Relaxed structures: P-3m1 TiS2(0001) on I-42m Cu2CdGeSe4(001)

10 cells of TiS2(0001) on 3 of Cu2CdGeSe4(001), with [1-100] along [100]; the film is strained by +1.2% and −2.6% in the plane and +0.9% along its normal. The learned potential PET-MAD placed the film on the substrate, for up to three pairs of terminations. DFT then relaxed up to 6 Å on each side of the interface, with the rest of the substrate held and the rest of the film rigid, and the same atoms of each slab alone.

The interface (12 Cd, 24 Cu, 12 Ge, 80 S, 48 Se and 40 Ti atoms), relaxed in r2SCAN+rVV10:
216
Lattice="5.754 0 0 0 17.2621 0 0 0 56" pbc="T T F"
Cu 2.879 0.012 6.646
Cu 2.879 5.766 6.646
Cu 2.879 11.52 6.646
Se 4.601 1.435 6.702
Se 1.166 4.33 6.699
Se 4.601 7.189 6.702
Se 1.166 10.084 6.699
Se 4.601 12.944 6.702
Se 1.166 15.838 6.699
Ge 5.753 -0.002 8.228
Cd 2.874 2.876 8.154
Ge 5.753 5.752 8.228
Cd 2.874 8.63 8.154
Ge 5.753 11.506 8.228
Cd 2.874 14.384 8.154
Se 1.338 1.329 9.716
Se 4.413 4.424 9.715
Se 1.338 7.083 9.716
Se 4.413 10.178 9.715
Se 1.338 12.837 9.716
Se 4.413 15.932 9.715
Cu 2.877 0 10.965
Cu 0 2.877 10.965
Cu 2.877 5.754 10.965
Cu 0 8.631 10.965
Cu 2.877 11.508 10.965
Cu 0 14.385 10.965
Se 4.204 1.55 12.228
Se 1.55 4.204 12.228
Se 4.204 7.304 12.228
Se 1.55 9.958 12.228
Se 4.204 13.058 12.228
Se 1.55 15.712 12.228
Cd 0 0 13.724
Ge 2.877 2.877 13.724
Cd 0 5.754 13.724
Ge 2.877 8.631 13.724
Cd 0 11.508 13.724
Ge 2.877 14.385 13.724
Se 1.55 1.55 15.22
Se 4.204 4.204 15.22
Se 1.55 7.304 15.22
Se 4.204 9.958 15.22
Se 1.55 13.058 15.22
Se 4.204 15.712 15.22
Cu 2.877 0 16.484
Cu 0 2.877 16.484
Cu 2.877 5.754 16.484
Cu 0 8.631 16.484
Cu 2.877 11.508 16.484
Cu 0 14.385 16.484
Se 4.427 1.327 17.747
Se 1.327 4.427 17.747
Se 4.427 7.081 17.747
Se 1.327 10.181 17.747
Se 4.427 12.835 17.747
Se 1.327 15.935 17.747
Ge 0 0 19.243
Cd 2.877 2.877 19.243
Ge 0 5.754 19.243
Cd 2.877 8.631 19.243
Ge 0 11.508 19.243
Cd 2.877 14.385 19.243
Se 1.327 1.327 20.739
Se 4.427 4.427 20.739
Se 1.327 7.081 20.739
Se 4.427 10.181 20.739
Se 1.327 12.835 20.739
Se 4.427 15.935 20.739
Cu 0 2.874 22.009
Cu 2.873 5.75 22.002
Cu 5.742 8.622 21.999
Cu 2.879 11.511 22.006
Cu 0.01 14.395 22.021
Cu 2.876 17.259 22.016
Se 1.55 4.204 23.247
Se 4.199 7.298 23.242
Se 1.51 9.982 23.222
Se 4.201 13.062 23.243
Se 4.239 1.521 23.256
Se 1.551 15.721 23.274
Ge 2.899 2.871 24.722
Ge 2.846 8.648 24.698
Cd 5.753 5.753 24.79
Cd 0.004 11.545 24.803
Ge 2.88 14.373 24.771
Cd 5.742 17.224 24.853
Se 1.727 1.448 26.215
Se 4.128 4.249 26.229
Se 1.609 7.287 26.211
Se 4.01 10.093 26.17
Se 1.623 13.025 26.253
Se 4.152 15.677 26.282
Cu 5.719 2.735 27.009
Cu 5.736 8.767 26.975
Cu 0.061 14.382 27.506
S 5.614 2.256 29.215
S 5.63 5.698 29.233
S 5.641 9.114 29.212
S 2.752 10.869 29.224
S 5.587 12.622 29.158
S 5.619 16.04 29.196
S 2.756 0.51 29.25
S 2.738 3.976 29.264
S 2.769 7.411 29.278
S 2.751 14.347 29.251
Ti 0.837 0.523 30.649
Ti 0.821 10.892 30.613
Ti 3.665 12.605 30.643
Ti 3.676 2.249 30.657
Ti 0.824 3.995 30.682
Ti 3.708 5.698 30.685
Ti 0.84 7.415 30.692
Ti 3.688 9.151 30.666
Ti 0.819 14.337 30.651
Ti 3.684 16.055 30.689
S 4.652 10.887 32.037
S 1.743 12.597 32.046
S 4.651 0.519 32.06
S 1.745 2.23 32.067
S 4.636 3.959 32.082
S 1.759 5.692 32.097
S 4.648 7.432 32.085
S 1.754 9.175 32.057
S 4.641 14.316 32.064
S 1.747 16.05 32.069
S 2.685 0.521 34.986
S 5.562 2.247 34.986
S 2.685 3.973 34.986
S 5.562 5.699 34.986
S 2.685 7.426 34.986
S 5.562 9.152 34.986
S 2.685 10.878 34.986
S 5.562 12.604 34.986
S 2.685 14.331 34.986
S 5.562 16.057 34.986
Ti 0.757 0.52 36.406
Ti 3.634 2.247 36.406
Ti 0.757 3.973 36.406
Ti 3.634 5.699 36.406
Ti 0.757 7.425 36.406
Ti 3.634 9.152 36.406
Ti 0.757 10.878 36.406
Ti 3.634 12.604 36.406
Ti 0.757 14.33 36.406
Ti 3.634 16.056 36.406
S 4.578 0.52 37.825
S 1.701 2.247 37.825
S 4.578 3.973 37.825
S 1.701 5.699 37.825
S 4.578 7.425 37.825
S 1.701 9.151 37.825
S 4.578 10.878 37.825
S 1.701 12.604 37.825
S 4.578 14.33 37.825
S 1.701 16.056 37.825
S 2.685 0.521 40.764
S 5.562 2.247 40.764
S 2.685 3.973 40.764
S 5.562 5.699 40.764
S 2.685 7.426 40.764
S 5.562 9.152 40.764
S 2.685 10.878 40.764
S 5.562 12.604 40.764
S 2.685 14.331 40.764
S 5.562 16.057 40.764
Ti 0.757 0.52 42.184
Ti 3.634 2.247 42.184
Ti 0.757 3.973 42.184
Ti 3.634 5.699 42.184
Ti 0.757 7.425 42.184
Ti 3.634 9.152 42.184
Ti 0.757 10.878 42.184
Ti 3.634 12.604 42.184
Ti 0.757 14.33 42.184
Ti 3.634 16.056 42.184
S 4.578 0.52 43.603
S 1.701 2.247 43.603
S 4.578 3.973 43.603
S 1.701 5.699 43.603
S 4.578 7.425 43.603
S 1.701 9.151 43.603
S 4.578 10.878 43.603
S 1.701 12.604 43.603
S 4.578 14.33 43.603
S 1.701 16.056 43.603
S 2.626 0.519 46.524
S 5.503 2.245 46.524
S 2.626 3.971 46.524
S 5.503 5.698 46.524
S 2.626 7.424 46.524
S 5.503 9.15 46.524
S 2.626 10.876 46.524
S 5.503 12.603 46.524
S 2.626 14.329 46.524
S 5.503 16.055 46.524
Ti 0.695 0.511 47.938
Ti 3.572 2.237 47.938
Ti 0.695 3.963 47.938
Ti 3.572 5.69 47.938
Ti 0.695 7.416 47.938
Ti 3.572 9.142 47.938
Ti 0.695 10.868 47.938
Ti 3.572 12.594 47.938
Ti 0.695 14.321 47.938
Ti 3.572 16.047 47.938
S 4.515 0.518 49.361
S 1.638 2.244 49.361
S 4.515 3.97 49.361
S 1.638 5.696 49.361
S 4.515 7.423 49.361
S 1.638 9.149 49.361
S 4.515 10.875 49.361
S 1.638 12.601 49.361
S 4.515 14.327 49.361
S 1.638 16.054 49.361

The strained slab of P-3m1 TiS2(0001) alone (80 S and 40 Ti atoms), relaxed in r2SCAN+rVV10:
120
Lattice="5.754 0 0 0 17.2621 0 0 0 33.6" pbc="T T F"
S 2.734 0.525 6.733
S 5.611 2.251 6.731
S 2.734 3.977 6.733
S 5.611 5.704 6.732
S 2.733 7.431 6.733
S 5.612 9.156 6.732
S 2.735 10.883 6.733
S 5.61 12.609 6.732
S 2.734 14.335 6.734
S 5.611 16.061 6.732
Ti 0.809 0.521 8.154
Ti 3.685 2.247 8.155
Ti 0.808 3.974 8.154
Ti 3.685 5.699 8.155
Ti 0.809 7.427 8.155
Ti 3.684 9.152 8.155
Ti 0.806 10.879 8.152
Ti 3.683 12.605 8.158
Ti 0.809 14.331 8.154
Ti 3.687 16.057 8.156
S 4.626 0.526 9.569
S 1.747 2.252 9.568
S 4.625 3.978 9.568
S 1.748 5.704 9.569
S 4.625 7.431 9.569
S 1.747 9.157 9.569
S 4.626 10.883 9.568
S 1.747 12.61 9.568
S 4.625 14.336 9.569
S 1.748 16.062 9.569
S 2.676 0.522 12.494
S 5.553 2.248 12.494
S 2.676 3.974 12.494
S 5.553 5.7 12.494
S 2.676 7.426 12.494
S 5.553 9.153 12.494
S 2.676 10.879 12.494
S 5.553 12.605 12.494
S 2.676 14.331 12.494
S 5.553 16.058 12.494
Ti 0.748 0.521 13.914
Ti 3.625 2.247 13.914
Ti 0.748 3.974 13.914
Ti 3.625 5.7 13.914
Ti 0.748 7.426 13.914
Ti 3.625 9.152 13.914
Ti 0.748 10.878 13.914
Ti 3.625 12.605 13.914
Ti 0.748 14.331 13.914
Ti 3.625 16.057 13.914
S 4.569 0.521 15.333
S 1.692 2.247 15.333
S 4.569 3.974 15.333
S 1.692 5.7 15.333
S 4.569 7.426 15.333
S 1.692 9.152 15.333
S 4.569 10.878 15.333
S 1.692 12.605 15.333
S 4.569 14.331 15.333
S 1.692 16.057 15.333
S 2.676 0.522 18.272
S 5.553 2.248 18.272
S 2.676 3.974 18.272
S 5.553 5.7 18.272
S 2.676 7.426 18.272
S 5.553 9.153 18.272
S 2.676 10.879 18.272
S 5.553 12.605 18.272
S 2.676 14.331 18.272
S 5.553 16.058 18.272
Ti 0.748 0.521 19.692
Ti 3.625 2.247 19.692
Ti 0.748 3.974 19.692
Ti 3.625 5.7 19.692
Ti 0.748 7.426 19.692
Ti 3.625 9.152 19.692
Ti 0.748 10.878 19.692
Ti 3.625 12.605 19.692
Ti 0.748 14.331 19.692
Ti 3.625 16.057 19.692
S 4.569 0.521 21.111
S 1.692 2.247 21.111
S 4.569 3.974 21.111
S 1.692 5.7 21.111
S 4.569 7.426 21.111
S 1.692 9.152 21.111
S 4.569 10.878 21.111
S 1.692 12.605 21.111
S 4.569 14.331 21.111
S 1.692 16.057 21.111
S 2.616 0.52 24.032
S 5.494 2.246 24.032
S 2.616 3.972 24.032
S 5.494 5.698 24.032
S 2.616 7.425 24.032
S 5.494 9.151 24.032
S 2.616 10.877 24.032
S 5.494 12.603 24.032
S 2.616 14.329 24.032
S 5.494 16.056 24.032
Ti 0.686 0.512 25.446
Ti 3.563 2.238 25.446
Ti 0.686 3.964 25.446
Ti 3.563 5.69 25.446
Ti 0.686 7.416 25.446
Ti 3.563 9.143 25.446
Ti 0.686 10.869 25.446
Ti 3.563 12.595 25.446
Ti 0.686 14.321 25.446
Ti 3.563 16.048 25.446
S 4.506 0.518 26.869
S 1.629 2.245 26.869
S 4.506 3.971 26.869
S 1.629 5.697 26.869
S 4.506 7.423 26.869
S 1.629 9.149 26.869
S 4.506 10.876 26.869
S 1.629 12.602 26.869
S 4.506 14.328 26.869
S 1.629 16.054 26.869
